Relaxed structures from a DFT study of PF3 adsorbed on Ru(0001) precovered with 9.8 O per nm²

They can include metastable forms and reference structures, such as a clean host or a free molecule. Learned potentials proposed many of the starting structures, and made any amorphous part.

A slab (F3O10PRu64), relaxed in rev-vdW-DF2 with the first 32 atoms held:
78
Lattice="10.8425 0 0 -5.4212 9.3898 0 0 0 22.5" pbc="T T F"
Ru 0 1.565 6
Ru 2.711 1.565 6
Ru 5.421 1.565 6
Ru 8.132 1.565 6
Ru -1.355 3.912 6
Ru 1.355 3.912 6
Ru 4.066 3.912 6
Ru 6.777 3.912 6
Ru -2.711 6.26 6
Ru 0 6.26 6
Ru 2.711 6.26 6
Ru 5.421 6.26 6
Ru -4.066 8.607 6
Ru -1.355 8.607 6
Ru 1.355 8.607 6
Ru 4.066 8.607 6
Ru 1.355 0.783 8.138
Ru 4.066 0.783 8.138
Ru 6.777 0.783 8.138
Ru 9.487 0.783 8.138
Ru 0 3.13 8.138
Ru 2.711 3.13 8.138
Ru 5.421 3.13 8.138
Ru 8.132 3.13 8.138
Ru -1.355 5.477 8.138
Ru 1.355 5.477 8.138
Ru 4.066 5.477 8.138
Ru 6.777 5.477 8.138
Ru -2.711 7.825 8.138
Ru 0 7.825 8.138
Ru 2.711 7.825 8.138
Ru 5.421 7.825 8.138
Ru -0.004 1.574 10.239
Ru 8.128 1.57 10.239
Ru 1.346 3.915 10.24
Ru 6.781 3.919 10.242
Ru -4.063 8.602 10.247
Ru -1.357 8.595 10.238
Ru 1.349 8.606 10.247
Ru 2.694 1.573 10.308
Ru 5.433 1.567 10.305
Ru -1.357 3.899 10.293
Ru 4.063 3.916 10.265
Ru -2.726 6.276 10.297
Ru 0.011 6.277 10.296
Ru 2.709 6.253 10.265
Ru 5.42 6.254 10.264
Ru 4.062 8.608 10.335
Ru 1.338 0.794 12.393
Ru 4.065 0.832 12.375
Ru 6.792 0.793 12.394
Ru 9.485 0.788 12.411
Ru 2.729 3.082 12.44
Ru 5.403 3.081 12.436
Ru 0.006 3.156 12.398
Ru 8.12 3.152 12.397
Ru -1.355 5.482 12.428
Ru 1.324 5.478 12.422
Ru 6.806 5.479 12.422
Ru -2.689 7.829 12.404
Ru -0.022 7.834 12.404
Ru 2.719 7.821 12.424
Ru 5.412 7.822 12.419
Ru 4.067 5.5 12.507
O -0.004 1.585 13.648
O -4.052 8.616 13.633
O 1.343 8.615 13.637
O -1.356 8.7 13.641
O 8.135 1.582 13.651
O 4.068 3.817 13.688
O 1.335 3.907 13.664
O 6.799 3.906 13.665
O 2.649 6.295 13.687
O 5.483 6.298 13.686
P -1.352 5.495 14.695
F -1.367 4.123 15.449
F -2.535 6.198 15.443
F -0.157 6.174 15.446

A slab (F3O10PRu64), relaxed in rev-vdW-DF2 with the first 32 atoms held:
78
Lattice="10.8425 0 0 -5.4212 9.3898 0 0 0 22.5" pbc="T T F"
Ru 0 1.565 6
Ru 2.711 1.565 6
Ru 5.421 1.565 6
Ru 8.132 1.565 6
Ru -1.355 3.912 6
Ru 1.355 3.912 6
Ru 4.066 3.912 6
Ru 6.777 3.912 6
Ru -2.711 6.26 6
Ru 0 6.26 6
Ru 2.711 6.26 6
Ru 5.421 6.26 6
Ru -4.066 8.607 6
Ru -1.355 8.607 6
Ru 1.355 8.607 6
Ru 4.066 8.607 6
Ru 1.355 0.783 8.138
Ru 4.066 0.783 8.138
Ru 6.777 0.783 8.138
Ru 9.487 0.783 8.138
Ru 0 3.13 8.138
Ru 2.711 3.13 8.138
Ru 5.421 3.13 8.138
Ru 8.132 3.13 8.138
Ru -1.355 5.477 8.138
Ru 1.355 5.477 8.138
Ru 4.066 5.477 8.138
Ru 6.777 5.477 8.138
Ru -2.711 7.825 8.138
Ru 0 7.825 8.138
Ru 2.711 7.825 8.138
Ru 5.421 7.825 8.138
Ru 8.134 1.579 10.249
Ru 6.789 3.908 10.25
Ru -1.345 8.598 10.25
Ru 1.344 8.598 10.249
Ru -0.006 1.569 10.298
Ru 2.708 1.581 10.265
Ru 5.418 1.567 10.34
Ru -1.371 3.893 10.27
Ru 1.36 3.91 10.254
Ru 4.051 3.906 10.265
Ru -2.735 6.274 10.279
Ru 0.009 6.283 10.27
Ru 2.704 6.263 10.298
Ru 5.422 6.274 10.262
Ru -4.077 8.6 10.262
Ru 4.078 8.6 10.265
Ru 1.336 0.79 12.428
Ru 4.082 0.799 12.437
Ru 6.765 0.789 12.443
Ru 9.51 0.826 12.432
Ru -0.04 3.135 12.359
Ru 5.415 3.108 12.437
Ru 8.165 3.13 12.407
Ru -1.366 5.483 12.403
Ru 1.331 5.51 12.359
Ru 4.05 5.49 12.428
Ru 6.807 5.473 12.408
Ru -2.691 7.801 12.408
Ru 0.017 7.796 12.407
Ru 2.684 7.783 12.432
Ru 2.701 3.136 12.47
Ru 5.42 7.826 12.462
O 6.826 3.904 13.646
O 1.233 3.983 13.625
O 5.438 6.241 13.649
O -4.041 8.602 13.649
O -1.323 8.569 13.646
O 4.045 8.62 13.646
O 2.693 1.559 13.668
O 8.165 1.603 13.67
O 4.063 3.931 13.668
O 1.339 8.56 13.67
P -1.362 5.48 14.672
F -1.352 4.103 15.423
F -2.551 6.159 15.431
F -0.171 6.169 15.424

A slab (F3O10PRu64), relaxed in rev-vdW-DF2 with the first 32 atoms held:
78
Lattice="10.8425 0 0 -5.4212 9.3898 0 0 0 22.5" pbc="T T F"
Ru 0 1.565 6
Ru 2.711 1.565 6
Ru 5.421 1.565 6
Ru 8.132 1.565 6
Ru -1.355 3.912 6
Ru 1.355 3.912 6
Ru 4.066 3.912 6
Ru 6.777 3.912 6
Ru -2.711 6.26 6
Ru 0 6.26 6
Ru 2.711 6.26 6
Ru 5.421 6.26 6
Ru -4.066 8.607 6
Ru -1.355 8.607 6
Ru 1.355 8.607 6
Ru 4.066 8.607 6
Ru 1.355 0.783 8.138
Ru 4.066 0.783 8.138
Ru 6.777 0.783 8.138
Ru 9.487 0.783 8.138
Ru 0 3.13 8.138
Ru 2.711 3.13 8.138
Ru 5.421 3.13 8.138
Ru 8.132 3.13 8.138
Ru -1.355 5.477 8.138
Ru 1.355 5.477 8.138
Ru 4.066 5.477 8.138
Ru 6.777 5.477 8.138
Ru -2.711 7.825 8.138
Ru 0 7.825 8.138
Ru 2.711 7.825 8.138
Ru 5.421 7.825 8.138
Ru 1.361 3.916 10.242
Ru -1.351 8.594 10.244
Ru 4.067 8.583 10.247
Ru -0.002 1.581 10.266
Ru 2.712 1.589 10.304
Ru 5.421 1.581 10.262
Ru 8.124 1.569 10.287
Ru -1.348 3.897 10.264
Ru 4.069 3.896 10.269
Ru 6.767 3.92 10.263
Ru -2.739 6.27 10.295
Ru 0.015 6.265 10.281
Ru 2.703 6.27 10.308
Ru 5.437 6.275 10.255
Ru -4.079 8.599 10.264
Ru 1.36 8.588 10.252
Ru 1.384 0.807 12.356
Ru 4.053 0.816 12.428
Ru 6.763 0.778 12.432
Ru 9.483 0.882 12.405
Ru -0.071 3.07 12.421
Ru 2.672 3.104 12.423
Ru 8.23 3.095 12.423
Ru -1.367 5.515 12.42
Ru 1.341 5.5 12.367
Ru 4.06 5.507 12.423
Ru 6.804 5.483 12.42
Ru -2.697 7.822 12.391
Ru 0.019 7.772 12.415
Ru 2.688 7.803 12.419
Ru 5.424 3.105 12.482
Ru 5.421 7.825 12.467
O 3.992 3.926 13.646
O 6.888 3.906 13.641
O 1.291 3.96 13.617
O -1.357 8.575 13.629
O -4.02 8.703 13.624
O 4.032 8.671 13.617
O 5.421 1.538 13.692
O 5.44 6.243 13.68
O 1.363 8.553 13.662
O 9.497 2.323 13.81
P -1.343 5.649 14.7
F -0.105 6.323 15.388
F -2.486 6.462 15.399
F -1.414 4.354 15.569

A slab (F3O10PRu64), relaxed in rev-vdW-DF2 with the first 32 atoms held:
78
Lattice="10.8425 0 0 -5.4212 9.3898 0 0 0 22.5" pbc="T T F"
Ru 0 1.565 6
Ru 2.711 1.565 6
Ru 5.421 1.565 6
Ru 8.132 1.565 6
Ru -1.355 3.912 6
Ru 1.355 3.912 6
Ru 4.066 3.912 6
Ru 6.777 3.912 6
Ru -2.711 6.26 6
Ru 0 6.26 6
Ru 2.711 6.26 6
Ru 5.421 6.26 6
Ru -4.066 8.607 6
Ru -1.355 8.607 6
Ru 1.355 8.607 6
Ru 4.066 8.607 6
Ru 1.355 0.783 8.138
Ru 4.066 0.783 8.138
Ru 6.777 0.783 8.138
Ru 9.487 0.783 8.138
Ru 0 3.13 8.138
Ru 2.711 3.13 8.138
Ru 5.421 3.13 8.138
Ru 8.132 3.13 8.138
Ru -1.355 5.477 8.138
Ru 1.355 5.477 8.138
Ru 4.066 5.477 8.138
Ru 6.777 5.477 8.138
Ru -2.711 7.825 8.138
Ru 0 7.825 8.138
Ru 2.711 7.825 8.138
Ru 5.421 7.825 8.138
Ru 1.346 3.919 10.235
Ru 6.782 3.92 10.233
Ru 2.704 6.257 10.246
Ru 5.427 6.258 10.246
Ru 0.002 1.558 10.264
Ru 2.695 1.563 10.259
Ru 5.435 1.56 10.255
Ru 8.126 1.556 10.266
Ru -1.358 3.901 10.295
Ru 4.06 3.918 10.339
Ru -2.726 6.265 10.27
Ru 0.012 6.263 10.269
Ru -4.066 8.612 10.255
Ru -1.362 8.604 10.278
Ru 1.349 8.618 10.256
Ru 4.059 8.611 10.335
Ru 4.067 0.792 12.389
Ru 9.489 0.768 12.428
Ru 5.406 3.149 12.429
Ru -0.01 3.158 12.421
Ru 2.722 3.152 12.435
Ru 8.137 3.154 12.418
Ru 1.335 5.437 12.395
Ru 6.795 5.436 12.394
Ru -1.353 5.516 12.427
Ru 4.066 5.474 12.398
Ru -2.641 7.804 12.381
Ru -0.07 7.809 12.374
Ru 2.698 7.825 12.424
Ru 5.428 7.825 12.421
Ru 1.353 0.754 12.473
Ru 6.777 0.755 12.476
O 2.699 6.247 13.632
O 5.432 6.248 13.631
O -3.969 8.508 13.648
O -0.04 1.571 13.663
O 2.753 1.564 13.65
O 5.378 1.565 13.654
O 8.177 1.568 13.663
O 1.33 3.935 13.691
O 6.8 3.932 13.688
O 1.259 8.509 13.652
P -1.35 5.546 14.686
F -0.156 6.235 15.432
F -2.535 6.251 15.432
F -1.36 4.183 15.456
